Relaxed structures from a DFT study of the intrinsic stacking fault on (111) in a random zinc-blende ZnSe0.75Te0.25 alloy

They can include metastable forms and reference structures, such as a clean host or a free molecule. Learned potentials proposed many of the starting structures, and made any amorphous part.

The alloy (54 Se, 18 Te and 72 Zn atoms), relaxed in r2SCAN:
144
Lattice="12.2594 -7.0779 0 0 14.1559 0 -2.0432 1.1797 20.0444" pbc="T T T"
Zn 6.149 -1.165 0.275
Zn 4.065 2.327 0.318
Zn 5.994 5.788 0.404
Zn 1.989 5.898 0.436
Zn 4.076 9.419 0.445
Zn 0.03 9.451 0.422
Zn 8.049 9.502 0.36
Zn 2.185 -1.248 0.509
Zn 10.227 -1 0.496
Zn 0.101 2.43 0.504
Zn 8.171 2.371 0.471
Zn 10.24 5.781 0.525
Te 6.138 -1.168 2.915
Te 4.039 2.376 2.937
Se 6.102 5.841 2.877
Se 1.983 5.921 2.91
Se 0.025 9.442 2.919
Se 4.033 9.428 2.918
Te 8.157 9.426 2.944
Se 10.272 -1.081 2.964
Se 0.012 2.364 2.965
Se 8.24 2.386 2.953
Se 10.274 5.825 2.974
Se 2.01 12.93 2.983
Zn 8.184 6.922 3.643
Zn 4.062 7.059 3.609
Zn 10.301 -3.439 3.702
Zn -0.004 0.003 3.778
Zn 8.265 0.07 3.836
Zn 6.219 3.541 3.778
Zn 10.277 3.5 3.786
Zn 1.935 3.633 3.827
Zn 0.031 7.141 3.796
Zn 2.024 10.592 3.791
Zn 3.977 -0.058 3.873
Zn 6.007 10.561 3.869
Se 6.146 3.44 6.239
Te 8.2 7.015 6.249
Te 4.035 7.104 6.211
Se 6.074 -3.454 6.32
Te 10.257 -3.489 6.312
Se 4.066 -0.016 6.324
Se 8.181 0.032 6.306
Se 2.027 3.536 6.283
Se 10.255 3.469 6.255
Se -0.011 7.136 6.283
Se 2.016 10.649 6.275
Se 0.053 14.119 6.258
Zn 4.122 4.617 6.994
Zn 6.123 1.128 7.095
Zn 2.043 1.182 7.066
Zn 10.214 1.161 7.147
Zn 8.18 4.541 7.052
Zn 6.134 8.374 7.085
Zn -0.023 11.785 7.082
Zn 4.029 11.803 7.132
Zn 10.343 -5.963 7.163
Zn 8.093 -2.286 7.158
Zn 0.12 4.842 7.173
Zn 1.933 8.352 7.162
Se 2.03 1.15 9.525
Se 10.29 -5.874 9.627
Se 4.07 -2.337 9.595
Se 8.189 -2.324 9.634
Se 6.139 1.082 9.577
Se 10.226 1.147 9.625
Te 4.037 4.704 9.6
Se -0.018 4.767 9.626
Se 1.969 8.31 9.636
Se 0.004 11.777 9.558
Te 8.244 4.645 9.652
Te 6.131 8.334 9.686
Zn 0.061 2.397 10.333
Zn 2.018 12.967 10.298
Zn 6.126 -1.229 10.44
Zn 4.091 2.213 10.357
Zn 8.313 -4.636 10.495
Zn 10.211 -1.17 10.452
Zn 8.157 2.184 10.496
Zn 1.923 5.979 10.495
Zn 10.357 5.968 10.477
Zn -0.043 9.456 10.45
Zn 3.943 9.53 10.491
Zn 6.151 5.878 10.566
Se 6.206 -1.228 12.91
Se 10.191 -1.138 12.939
Te -0.028 2.396 12.95
Se 10.203 5.894 12.936
Se -0.023 9.396 12.927
Te 2.034 12.896 12.917
Se 8.17 -4.696 12.965
Se 8.195 2.329 12.956
Te 4.143 2.385 12.964
Se 6.167 5.924 13.01
Se 1.991 5.966 12.955
Se 4.06 9.431 12.95
Zn 10.227 3.531 13.669
Zn 4.074 7.075 13.659
Zn 8.199 7.107 13.748
Zn 6.108 10.595 13.729
Zn 10.108 -3.439 13.806
Zn 4.212 -0.092 13.753
Zn 8.181 0.014 13.78
Zn 6.275 3.604 13.847
Zn -0.052 7.086 13.803
Zn 2.047 3.672 13.879
Zn 2.008 10.458 13.85
Zn -0.076 14.099 13.862
Se 6.151 -3.537 16.202
Se 8.193 -0.001 16.248
Se 8.216 7.095 16.22
Se 10.209 -3.511 16.258
Te 4.128 -0.018 16.344
Se 2.004 3.566 16.343
Se 6.169 3.563 16.327
Te 10.222 3.555 16.292
Se -0.042 7.053 16.29
Te 4.047 7.064 16.265
Se 2.019 10.57 16.324
Se -0.016 14.161 16.308
Zn 10.213 -5.869 17.019
Zn 8.166 -2.344 16.996
Zn 6.237 8.3 16.991
Zn 1.947 1.229 17.116
Zn -0.037 4.733 17.128
Zn 4.092 11.638 17.126
Zn 10.204 1.083 17.164
Zn 6.275 1.248 17.174
Zn 4.092 4.605 17.169
Zn 8.107 4.815 17.196
Zn 1.91 8.269 17.206
Zn 0.095 11.859 17.198
Te 8.179 -2.267 19.611
Te -1.981 1.159 19.643
Se 2.05 1.167 19.591
Se 6.154 1.245 19.644
Se 10.228 1.218 19.644
Se 4.081 4.643 19.635
Se 0.025 4.761 19.605
Te 6.1 8.202 19.602
Se 4 11.794 19.584
Se 8.173 4.675 19.672
Se 1.969 8.246 19.68
Se 0.037 11.783 19.673

The alloy (54 Se, 18 Te and 72 Zn atoms), relaxed in r2SCAN:
144
Lattice="12.2594 -7.0779 0 0 14.1559 0 0 -2.3593 20.0454" pbc="T T T"
Zn 6.147 -1.175 0.27
Zn 8.061 -4.657 0.419
Zn 4.055 2.331 0.427
Zn 8.164 2.353 0.423
Zn 5.984 5.832 0.425
Zn 10.208 5.793 0.355
Zn 0.042 9.436 0.389
Zn 2.188 -1.245 0.476
Zn 10.233 -1.02 0.505
Zn 0.099 2.45 0.516
Zn 2.015 5.902 0.468
Zn 4.079 9.405 0.486
Se 2.07 -1.202 2.943
Te 6.103 -1.157 2.904
Se 8.172 2.331 2.888
Se 4.03 2.379 2.904
Se 2.052 5.897 2.947
Se 6.044 5.885 2.906
Te 10.214 5.873 2.942
Se 0.062 9.385 2.879
Te 8.163 -4.698 3.016
Se 10.288 -1.128 2.975
Se 0.07 2.437 2.98
Se 4.03 9.397 2.97
Zn 6.106 3.522 3.606
Zn 0.104 0.074 3.698
Zn 10.262 3.382 3.66
Zn 10.327 -3.458 3.84
Zn 8.263 0.023 3.78
Zn 3.99 0.082 3.803
Zn 2.08 3.591 3.811
Zn 0.06 7.081 3.777
Zn 4.052 7.06 3.794
Zn 2.022 10.611 3.776
Zn 5.984 -3.575 3.887
Zn 8.04 6.993 3.851
Se 8.186 -0.097 6.24
Te 6.081 3.562 6.208
Se 0.041 7.022 6.249
Se 6.096 -3.549 6.336
Se 10.232 -3.502 6.312
Te 0.046 0.042 6.309
Se 4.069 -0.007 6.265
Te 10.255 3.468 6.259
Se 2.038 3.597 6.293
Se 4.059 7.113 6.276
Se 8.12 7.148 6.311
Se 2.089 10.577 6.255
Zn 6.159 1.074 6.992
Zn 10.137 -5.829 7.146
Zn 4.073 -2.354 7.071
Zn 8.164 -2.41 7.09
Zn 10.223 0.996 7.06
Zn 0.003 4.71 7.146
Zn 8.182 4.826 7.085
Zn 2.021 8.249 7.088
Zn 6.078 8.262 7.126
Zn 2.167 1.298 7.169
Zn 3.983 4.815 7.161
Zn 0.129 11.73 7.175
Se 4.066 -2.386 9.529
Se 10.23 -5.861 9.626
Se 8.18 -2.453 9.575
Se 2.023 1.228 9.622
Te 6.076 1.163 9.599
Se 0.01 4.693 9.625
Se 4.015 4.773 9.636
Se 2.047 8.24 9.562
Se 6.115 8.28 9.59
Se 0.073 11.822 9.636
Te 10.286 1.106 9.658
Te 8.176 4.793 9.686
Zn 2.102 -1.138 10.342
Zn 4.063 9.428 10.296
Zn 8.169 -4.764 10.436
Zn 12.253 -4.705 10.444
Zn 6.13 -1.328 10.357
Zn 10.198 -1.355 10.5
Zn 3.963 2.44 10.491
Zn 2.003 5.917 10.452
Zn 5.989 5.991 10.49
Zn 10.355 5.986 10.495
Zn 0.14 9.507 10.482
Zn 8.191 2.337 10.565
Se 8.248 -4.763 12.906
Se 12.235 -4.674 12.932
Se 12.249 2.352 12.941
Se 2.025 5.851 12.928
Se 6.106 5.886 12.949
Te 4.08 9.352 12.915
Te 6.182 -1.161 12.966
Se 10.236 -1.21 12.96
Te 2.014 -1.145 12.957
Se 4.031 2.422 12.952
Se 8.211 2.381 13.01
Se 10.215 5.923 12.966
Zn 6.114 3.528 13.653
Zn 10.243 3.568 13.747
Zn 0.015 7.064 13.665
Zn 8.151 7.06 13.72
Zn 12.152 -6.971 13.806
Zn 6.253 -3.636 13.763
Zn 10.226 -3.528 13.78
Zn 1.992 3.541 13.806
Zn 4.091 0.131 13.884
Zn 8.309 0.062 13.85
Zn 4.057 6.916 13.851
Zn 1.973 10.555 13.864
Se 10.239 -3.543 16.247
Se 10.256 3.561 16.216
Se 8.189 7.094 16.19
Se 12.257 -7.035 16.258
Se 8.192 0.021 16.331
Se 2.003 3.508 16.295
Te 6.082 3.514 16.258
Se 4.069 7.032 16.325
Te 0.014 7.085 16.287
Se 2.035 10.622 16.31
Te 6.161 -3.562 16.356
Se 4.045 0.03 16.35
Zn 10.206 -5.886 16.999
Zn 8.262 4.774 16.954
Zn 0.004 11.838 16.996
Zn 3.988 -2.299 17.134
Zn 6.137 8.095 17.149
Zn 12.251 -2.465 17.17
Zn 8.318 -2.301 17.165
Zn 6.119 1.068 17.205
Zn 2.015 1.194 17.154
Zn 10.148 1.263 17.161
Zn 3.954 4.732 17.201
Zn 2.144 8.316 17.197
Te 10.215 -5.817 19.616
Se 4.102 -2.345 19.611
Se 8.204 -2.318 19.633
Se 10.218 1.112 19.626
Se 2.083 1.225 19.64
Te 8.103 4.697 19.558
Se 6.049 8.241 19.615
Te 0.076 11.8 19.613
Se 6.099 1.122 19.68
Se 0.022 4.733 19.652
Se 4.007 4.72 19.675
Se 2.096 8.239 19.672

The alloy (54 Se, 18 Te and 72 Zn atoms), relaxed in r2SCAN:
144
Lattice="12.2594 -7.0779 0 0 14.1559 0 2.0432 1.1797 20.0457" pbc="T T T"
Zn 0.088 2.446 0.326
Zn 8.15 2.375 0.337
Zn 6.152 -1.169 0.421
Zn 10.215 -1.003 0.369
Zn 4.08 2.338 0.436
Zn 12.296 2.37 0.415
Zn 5.967 5.811 0.425
Zn 10.226 5.77 0.503
Zn 2.013 5.924 0.456
Zn 4.091 9.406 0.477
Zn 8.074 9.511 0.532
Zn 2.199 12.896 0.466
Te 12.263 -4.726 2.921
Se 6.078 -1.21 2.929
Se 4.078 2.345 2.915
Se 12.337 2.381 2.918
Se 10.221 5.843 2.947
Se 6.051 5.907 2.905
Se 2.086 5.96 2.936
Se 2.125 12.903 2.93
Te 10.216 -1.136 2.979
Te 8.132 2.393 2.951
Se 4.108 9.426 2.954
Se 8.102 9.444 2.981
Zn 12.316 6.934 3.646
Zn 8.137 7.05 3.607
Zn 2.134 3.621 3.716
Zn 4.081 0.003 3.771
Zn 12.371 0.076 3.839
Zn 10.33 3.527 3.793
Zn 5.997 3.618 3.807
Zn 4.097 7.113 3.795
Zn 2.099 10.585 3.773
Zn 6.09 10.622 3.804
Zn 10.11 -3.59 3.86
Zn 8.028 -0.043 3.874
Se 10.238 3.432 6.249
Te 12.301 7.019 6.25
Te 8.117 7.097 6.211
Se 2.078 10.553 6.246
Se 10.17 -3.457 6.316
Se 4.139 -0.035 6.251
Se 8.142 -0.015 6.326
Se 12.278 0.035 6.309
Se 6.104 3.53 6.269
Te 2.09 3.587 6.32
Se 4.07 7.131 6.282
Se 6.096 10.659 6.283
Zn 8.202 4.605 6.985
Zn 8.121 -2.354 7.128
Zn 10.209 1.119 7.093
Zn 6.123 1.182 7.071
Zn 12.269 4.545 7.055
Zn 10.223 8.369 7.077
Zn 4.055 11.792 7.084
Zn 12.184 -2.285 7.157
Zn 2.176 1.115 7.174
Zn 4.211 4.841 7.179
Zn 2.044 8.247 7.151
Zn 6.015 8.352 7.151
Se 6.112 1.149 9.528
Se 8.156 -2.339 9.591
Se 12.274 -2.323 9.635
Se 10.224 1.077 9.577
Se 2.115 1.206 9.635
Te 8.119 4.695 9.595
Se 4.069 4.767 9.63
Se 2.054 8.229 9.627
Se 6.052 8.308 9.629
Se 4.083 11.78 9.56
Te 12.33 4.648 9.654
Te 10.216 8.331 9.679
Zn 6.102 -1.193 10.291
Zn 4.146 2.398 10.338
Zn 10.21 -1.231 10.444
Zn 8.176 2.206 10.359
Zn 2.038 5.91 10.45
Zn 12.395 -4.634 10.497
Zn 12.24 2.185 10.493
Zn 6.012 5.978 10.495
Zn 4.046 9.457 10.452
Zn 8.027 9.526 10.482
Zn 2.181 13.049 10.487
Zn 10.23 5.875 10.559
Te 6.119 -1.266 12.91
Se 10.292 -1.229 12.913
Se 2.021 5.942 12.936
Se 4.074 9.398 12.929
Se 8.143 9.426 12.942
Se 2.032 12.979 12.946
Se 12.255 -4.691 12.969
Se 12.283 2.333 12.953
Te 4.057 2.394 12.953
Te 8.234 2.375 12.967
Se 10.253 5.92 13.004
Se 6.085 5.962 12.957
Zn 10.184 -3.566 13.724
Zn 8.167 7.075 13.664
Zn 12.277 7.111 13.746
Zn 2.06 10.61 13.657
Zn 8.29 -0.104 13.757
Zn 12.271 0.017 13.775
Zn 1.938 3.643 13.812
Zn 4.041 7.084 13.794
Zn 4.021 -0.057 13.871
Zn 10.36 3.603 13.851
Zn 6.137 3.663 13.873
Zn 6.106 10.46 13.863
Se 10.211 -3.542 16.197
Se 12.28 0.001 16.24
Se 12.283 7.104 16.217
Se 4.091 0.007 16.318
Se 2.042 3.571 16.263
Se 6.089 3.552 16.338
Se 10.244 3.563 16.33
Se 4.051 7.052 16.28
Te 8.141 7.069 16.27
Te 2.057 10.635 16.277
Se 6.126 10.579 16.341
Te 8.195 -0.038 16.35
Zn 12.226 -2.357 16.954
Zn 2.041 1.195 16.989
Zn 10.315 8.314 17.03
Zn 10.339 1.231 17.145
Zn 4.073 4.738 17.133
Zn 2.042 8.165 17.146
Zn 8.191 -2.513 17.201
Zn 6.049 1.233 17.166
Zn 8.155 4.61 17.163
Zn 12.198 4.817 17.167
Zn 5.998 8.274 17.193
Zn 4.188 11.854 17.196
Te 12.214 -2.283 19.557
Te 2.107 1.13 19.602
Se 10.199 1.227 19.609
Se 8.128 4.674 19.628
Se 12.271 4.671 19.635
Se 4.155 4.78 19.614
Se 2.073 8.297 19.624
Se 8.117 -2.358 19.68
Se 6.169 1.187 19.655
Te 10.171 8.235 19.655
Se 6.057 8.264 19.663
Se 4.142 11.764 19.67

The alloy (54 Se, 18 Te and 72 Zn atoms), relaxed in r2SCAN:
144
Lattice="12.2594 -7.0779 0 0 14.1559 0 0 -2.3593 20.0452" pbc="T T T"
Zn 8.048 -2.288 0.319
Zn 6.138 1.159 0.271
Zn 10.211 -5.876 0.401
Zn 10.232 1.135 0.421
Zn 8.157 4.609 0.427
Zn 4.095 4.74 0.396
Zn 2.027 8.256 0.446
Zn 0.022 11.666 0.407
Zn 4.052 -2.34 0.451
Zn 2.18 1.255 0.47
Zn 0.119 4.781 0.493
Zn 5.988 8.308 0.498
Se 4.025 -2.392 2.944
Te 8.159 -2.375 2.937
Se 2.092 1.21 2.939
Te 6.124 1.193 2.886
Se 10.285 1.183 2.899
Se 8.172 4.743 2.887
Se 4.034 4.778 2.878
Se 2.031 8.255 2.932
Se 0.048 11.731 2.871
Te 10.238 -5.918 2.985
Se 0.082 4.745 2.971
Se 6.033 8.237 2.976
Zn 10.229 3.553 3.619
Zn 6.089 3.687 3.638
Zn 0.139 -0.104 3.683
Zn 6.01 -3.591 3.831
Zn 4.016 -0.069 3.804
Zn 8.287 0.071 3.816
Zn 2.086 3.547 3.804
Zn 0.033 7.083 3.772
Zn 4.02 7.073 3.79
Zn 8.055 7.054 3.797
Zn 2.024 10.57 3.774
Zn 10.349 -3.473 3.872
Te 10.244 3.521 6.229
Te 6.067 3.597 6.242
Se 0.023 7.023 6.249
Se 6.111 -3.557 6.297
Se 10.23 -3.506 6.338
Se 8.189 -0.081 6.27
Te 0.059 0.005 6.303
Se 4.085 -0.043 6.27
Se 2.032 3.582 6.291
Se 4.04 7.11 6.279
Se 8.12 7.17 6.275
Se 2.091 10.565 6.262
Zn 10.222 1.041 7.045
Zn 6.153 1.091 6.991
Zn 10.149 -5.844 7.14
Zn 4.088 -2.384 7.074
Zn 8.161 -2.407 7.098
Zn 0.002 4.711 7.15
Zn 8.176 4.862 7.094
Zn 2.006 8.243 7.096
Zn 6.072 8.26 7.106
Zn 2.176 1.274 7.152
Zn 3.959 4.819 7.184
Zn 0.135 11.714 7.202
Se 4.074 -2.399 9.529
Se 10.235 -5.869 9.622
Se 8.176 -2.455 9.579
Te 10.286 1.122 9.646
Se 2.026 1.22 9.61
Te 6.071 1.165 9.601
Se 0.012 4.692 9.627
Se 2.041 8.235 9.571
Se 6.116 8.278 9.573
Se 4.002 4.772 9.653
Te 8.176 4.804 9.69
Se 0.074 11.813 9.655
Zn 2.11 -1.144 10.335
Zn 4.064 9.418 10.294
Zn 8.17 -4.771 10.43
Zn 12.257 -4.71 10.436
Zn 6.129 -1.327 10.362
Zn 10.197 -1.345 10.483
Zn 3.957 2.435 10.498
Zn 1.995 5.918 10.472
Zn 5.983 5.996 10.486
Zn 10.357 5.984 10.508
Zn 0.139 9.5 10.501
Zn 8.187 2.344 10.558
Se 8.249 -4.764 12.902
Se 12.24 -4.676 12.924
Se 10.236 -1.203 12.946
Te 2.021 -1.147 12.95
Se 2.02 5.856 12.947
Se 6.102 5.895 12.945
Te 4.08 9.351 12.911
Te 6.185 -1.16 12.971
Se 4.031 2.421 12.959
Se 8.208 2.388 13.003
Se 12.243 2.352 12.958
Se 10.212 5.925 12.978
Zn 6.114 3.538 13.649
Zn 0.006 7.064 13.683
Zn 8.144 7.062 13.727
Zn 12.161 -6.973 13.798
Zn 6.251 -3.639 13.762
Zn 10.23 -3.522 13.761
Zn 8.314 0.07 13.843
Zn 1.992 3.541 13.812
Zn 10.235 3.569 13.758
Zn 4.091 0.128 13.889
Zn 4.057 6.92 13.858
Zn 1.975 10.556 13.863
Se 10.248 -3.542 16.227
Se 0.012 0.03 16.248
Se 10.242 3.558 16.231
Se 8.176 7.096 16.201
Se 8.201 0.025 16.321
Te 12.257 0.001 16.305
Se 2.009 3.503 16.303
Te 6.086 3.531 16.252
Se 4.07 7.038 16.331
Se 2.035 10.614 16.308
Te 6.157 -3.569 16.357
Se 4.05 0.019 16.355
Zn 10.216 -5.893 16.952
Zn 8.26 4.783 16.981
Zn -0.001 11.824 16.984
Zn 3.988 -2.313 17.142
Zn 8.317 -2.305 17.127
Zn 12.257 -2.473 17.176
Zn 6.128 1.081 17.164
Zn 2.025 1.186 17.152
Zn 10.14 1.267 17.191
Zn 3.958 4.74 17.196
Zn 6.128 8.104 17.18
Zn 2.132 8.307 17.188
Te 10.236 -5.807 19.552
Se 4.093 -2.371 19.616
Se 8.204 -2.314 19.58
Se 2.086 1.21 19.637
Se 6.106 1.156 19.622
Te 8.097 4.71 19.589
Te 0.075 11.776 19.592
Se 10.205 1.127 19.66
Se 0.023 4.723 19.654
Se 4.022 4.726 19.661
Se 2.083 8.222 19.654
Se 6.046 8.25 19.651

The alloy (54 Se, 18 Te and 72 Zn atoms), relaxed in r2SCAN:
144
Lattice="12.2594 -7.0779 0 0 14.1559 0 2.0432 1.1797 20.0442" pbc="T T T"
Zn 8.041 -2.28 0.332
Zn 6.135 1.168 0.303
Zn 10.228 1.142 0.447
Zn 2.184 1.242 0.431
Zn 12.265 4.572 0.439
Zn 4.12 4.738 0.409
Zn 2.025 8.252 0.444
Zn 10.22 8.287 0.363
Zn 8.156 4.581 0.464
Zn 0.112 4.793 0.468
Zn 5.974 8.318 0.46
Zn 4.05 11.816 0.452
Se 12.34 -2.308 2.938
Se 2.106 1.185 2.889
Te 6.12 1.202 2.928
Se 10.281 1.187 2.933
Se 12.277 4.627 2.909
Se 8.168 4.692 2.93
Se 4.093 4.777 2.896
Se 2.029 8.243 2.93
Se 6.009 8.266 2.926
Te 10.248 8.259 2.941
Se 4.019 11.767 2.945
Te 8.145 -2.354 2.952
Zn 12.402 6.979 3.631
Zn 8.034 7.055 3.641
Zn 2.096 3.539 3.674
Zn 10.217 3.526 3.746
Zn 10.353 -3.45 3.841
Zn 4.015 -0.074 3.824
Zn 12.29 0.015 3.796
Zn 6.096 3.66 3.796
Zn 4.029 7.082 3.785
Zn 2.029 10.558 3.765
Zn 6 10.57 3.844
Zn 8.284 0.085 3.863
Se 10.207 3.442 6.219
Te 12.322 7.03 6.241
Te 8.095 7.115 6.247
Se 2.063 10.545 6.244
Se 10.217 -3.422 6.302
Se 4.132 -0.058 6.297
Se 8.192 0.013 6.319
Se 12.254 0.022 6.284
Se 6.125 3.539 6.263
Te 2.081 3.558 6.293
Se 4.052 7.122 6.278
Se 6.08 10.646 6.318
Zn 6.142 1.183 7.045
Zn 12.248 4.547 7.025
Zn 8.201 4.623 7.014
Zn 10.235 8.391 7.045
Zn 8.138 -2.342 7.089
Zn 10.228 1.143 7.122
Zn 4.202 4.825 7.149
Zn 2.02 8.234 7.131
Zn 4.036 11.771 7.117
Zn 12.21 -2.278 7.187
Zn 2.18 1.109 7.216
Zn 5.987 8.343 7.188
Se 6.122 1.147 9.511
Se 8.163 -2.336 9.563
Se 10.233 1.089 9.593
Te 8.12 4.7 9.615
Te 12.323 4.652 9.632
Se 4.066 4.759 9.608
Se 2.048 8.227 9.616
Se 4.08 11.772 9.585
Se 12.285 -2.32 9.651
Se 2.118 1.206 9.663
Se 6.042 8.306 9.656
Te 10.221 8.342 9.657
Zn 6.111 -1.194 10.282
Zn 4.161 2.396 10.336
Zn 10.21 -1.229 10.437
Zn 8.175 2.207 10.365
Zn 12.392 -4.634 10.508
Zn 12.25 2.197 10.497
Zn 2.049 5.914 10.452
Zn 6 5.97 10.497
Zn 4.032 9.45 10.469
Zn 8.031 9.532 10.472
Zn 2.171 13.041 10.493
Zn 10.237 5.889 10.554
Te 6.126 -1.266 12.902
Se 10.29 -1.229 12.907
Se 2.024 5.941 12.935
Se 4.061 9.391 12.945
Se 8.145 9.431 12.934
Se 12.252 -4.696 12.978
Se 12.282 2.337 12.954
Te 4.065 2.391 12.951
Te 8.227 2.377 12.973
Se 10.251 5.926 12.999
Se 6.072 5.957 12.959
Se 2.023 12.969 12.952
Zn 8.157 7.075 13.645
Zn 10.184 -3.561 13.729
Zn 2.052 10.607 13.685
Zn 8.295 -0.102 13.762
Zn 12.27 0.017 13.764
Zn 1.944 3.639 13.8
Zn 10.357 3.609 13.842
Zn 4.036 7.079 13.816
Zn 12.276 7.106 13.759
Zn 6.1 10.458 13.85
Zn 4.019 -0.066 13.855
Zn 6.135 3.666 13.892
Se 10.219 -3.529 16.203
Se 12.287 0.003 16.229
Te 8.128 7.07 16.249
Se 12.284 7.095 16.231
Se 4.087 -0.004 16.302
Se 2.057 3.568 16.252
Se 10.246 3.567 16.322
Se 4.047 7.044 16.303
Te 2.044 10.626 16.306
Se 6.113 10.579 16.327
Te 8.207 -0.027 16.354
Se 6.095 3.56 16.357
Zn 12.255 -2.35 16.942
Zn 2.046 1.199 16.976
Zn 10.302 8.313 16.994
Zn 6.04 1.227 17.137
Zn 10.36 1.241 17.141
Zn 8.173 -2.509 17.17
Zn 8.173 4.621 17.163
Zn 4.07 4.729 17.157
Zn 12.184 4.807 17.195
Zn 2.037 8.152 17.171
Zn 5.997 8.279 17.188
Zn 4.178 11.85 17.196
Te 12.268 -2.257 19.539
Se 8.088 -2.356 19.637
Te 2.12 1.138 19.581
Se 6.152 1.164 19.61
Se 10.243 1.234 19.599
Se 8.154 4.69 19.623
Se 4.137 4.756 19.642
Te 10.137 8.229 19.604
Se 2.057 8.276 19.65
Se 12.243 4.662 19.667
Se 6.057 8.258 19.651
Se 4.119 11.762 19.665

The alloy (54 Se, 18 Te and 72 Zn atoms), relaxed in r2SCAN:
144
Lattice="12.2594 -7.0779 0 0 14.1559 0 -2.0432 1.1797 20.0452" pbc="T T T"
Zn 8.042 -2.274 0.304
Zn 6.139 1.16 0.292
Zn 10.237 -5.89 0.359
Zn 4.113 4.715 0.401
Zn 2.011 8.268 0.406
Zn 5.994 8.322 0.43
Zn 4.048 11.817 0.449
Zn 10.229 1.146 0.455
Zn 2.168 1.24 0.498
Zn 8.16 4.574 0.462
Zn 0.133 4.795 0.468
Zn 0.006 11.669 0.478
Te 10.269 -5.93 2.936
Te 8.152 -2.339 2.918
Te 6.122 1.183 2.913
Se 10.273 1.197 2.945
Se 4.078 4.736 2.883
Se 8.172 4.68 2.929
Se 0.115 4.785 2.938
Se 1.998 8.282 2.881
Se 6.044 8.274 2.889
Se 4.014 11.765 2.943
Se 2.071 1.18 2.975
Se 0.012 11.737 2.959
Zn 8.052 7.043 3.639
Zn 4.014 7.091 3.604
Zn 10.365 -3.46 3.724
Zn 4.02 -0.077 3.824
Zn 2.086 3.537 3.774
Zn 10.224 3.53 3.78
Zn 6.102 3.639 3.771
Zn 0.031 7.112 3.794
Zn 2.019 10.575 3.788
Zn 6.014 10.584 3.811
Zn 0.117 14.056 3.813
Zn 8.283 0.082 3.879
Se 2.054 3.508 6.248
Se 6.114 3.459 6.238
Te 8.175 7.048 6.248
Te 4.018 7.111 6.216
Se 6.084 -3.45 6.282
Te 10.267 -3.493 6.332
Se 4.08 -0.028 6.291
Se 8.183 0.038 6.341
Se 10.233 3.485 6.255
Se -0.018 7.132 6.283
Se 2.013 10.642 6.278
Se 0.077 14.092 6.292
Zn 4.105 4.628 7.016
Zn 8.152 4.564 7.036
Zn 6.113 1.139 7.091
Zn 2.069 1.166 7.07
Zn 6.111 8.393 7.096
Zn -0.027 11.766 7.102
Zn 4.038 11.795 7.113
Zn 10.35 -5.975 7.161
Zn 8.094 -2.29 7.166
Zn 10.215 1.175 7.154
Zn 0.147 4.829 7.151
Zn 1.923 8.349 7.174
Se 2.038 1.148 9.526
Se 10.288 -5.879 9.628
Se 4.072 -2.337 9.577
Se 8.186 -2.325 9.64
Se 6.133 1.088 9.575
Se 10.227 1.153 9.63
Te 4.028 4.706 9.617
Te 8.236 4.655 9.639
Se -0.01 4.763 9.61
Se 1.961 8.31 9.647
Se 0 11.769 9.575
Te 6.123 8.345 9.692
Zn 0.064 2.395 10.324
Zn 2.021 12.962 10.289
Zn 6.121 -1.225 10.438
Zn 10.218 -1.171 10.438
Zn 4.09 2.214 10.369
Zn 8.313 -4.637 10.501
Zn 8.153 2.193 10.486
Zn 1.914 5.979 10.506
Zn 10.351 5.965 10.483
Zn -0.046 9.453 10.473
Zn 3.935 9.537 10.493
Zn 6.147 5.885 10.561
Se 6.203 -1.226 12.908
Se 10.198 -1.14 12.927
Se 8.195 2.334 12.947
Te -0.022 2.391 12.941
Se 10.202 5.892 12.943
Se -0.022 9.39 12.948
Te 2.041 12.888 12.908
Se 8.171 -4.696 12.974
Te 4.146 2.381 12.976
Se 6.168 5.926 13.006
Se 1.987 5.96 12.965
Se 4.056 9.433 12.95
Zn 10.225 3.529 13.676
Zn 4.073 7.076 13.652
Zn 6.103 10.596 13.728
Zn 10.118 -3.439 13.799
Zn 4.207 -0.097 13.765
Zn 8.187 0.015 13.759
Zn 6.276 3.61 13.846
Zn -0.053 7.077 13.818
Zn 8.196 7.106 13.756
Zn 2.047 3.664 13.888
Zn 2.011 10.459 13.863
Zn -0.065 14.093 13.851
Se 6.134 -3.528 16.203
Se 8.197 -0.002 16.224
Se 8.204 7.094 16.23
Se 10.227 -3.512 16.251
Se 0.001 0 16.297
Te 10.214 3.546 16.3
Se 6.165 3.571 16.324
Se -0.043 7.039 16.307
Te 4.041 7.07 16.253
Se 2.018 10.578 16.336
Te 4.114 -0.019 16.358
Se 2.007 3.559 16.355
Zn 10.224 -5.879 16.976
Zn 8.17 -2.353 16.953
Zn 6.22 8.312 16.986
Zn 6.275 1.243 17.131
Zn 10.203 1.071 17.165
Zn 1.945 1.231 17.153
Zn 4.088 4.62 17.161
Zn -0.019 4.72 17.158
Zn 8.104 4.809 17.204
Zn 1.907 8.274 17.195
Zn 4.083 11.649 17.159
Zn 0.082 11.857 17.193
Te 8.193 -2.266 19.552
Te -1.95 1.135 19.584
Se 2.05 1.173 19.63
Se 6.165 1.24 19.586
Se 10.222 1.194 19.64
Se 0.049 4.735 19.644
Se 4.073 4.684 19.619
Te 6.064 8.22 19.594
Se 4 11.806 19.623
Se 8.171 4.666 19.679
Se 1.971 8.252 19.658
Se 0.023 11.78 19.661
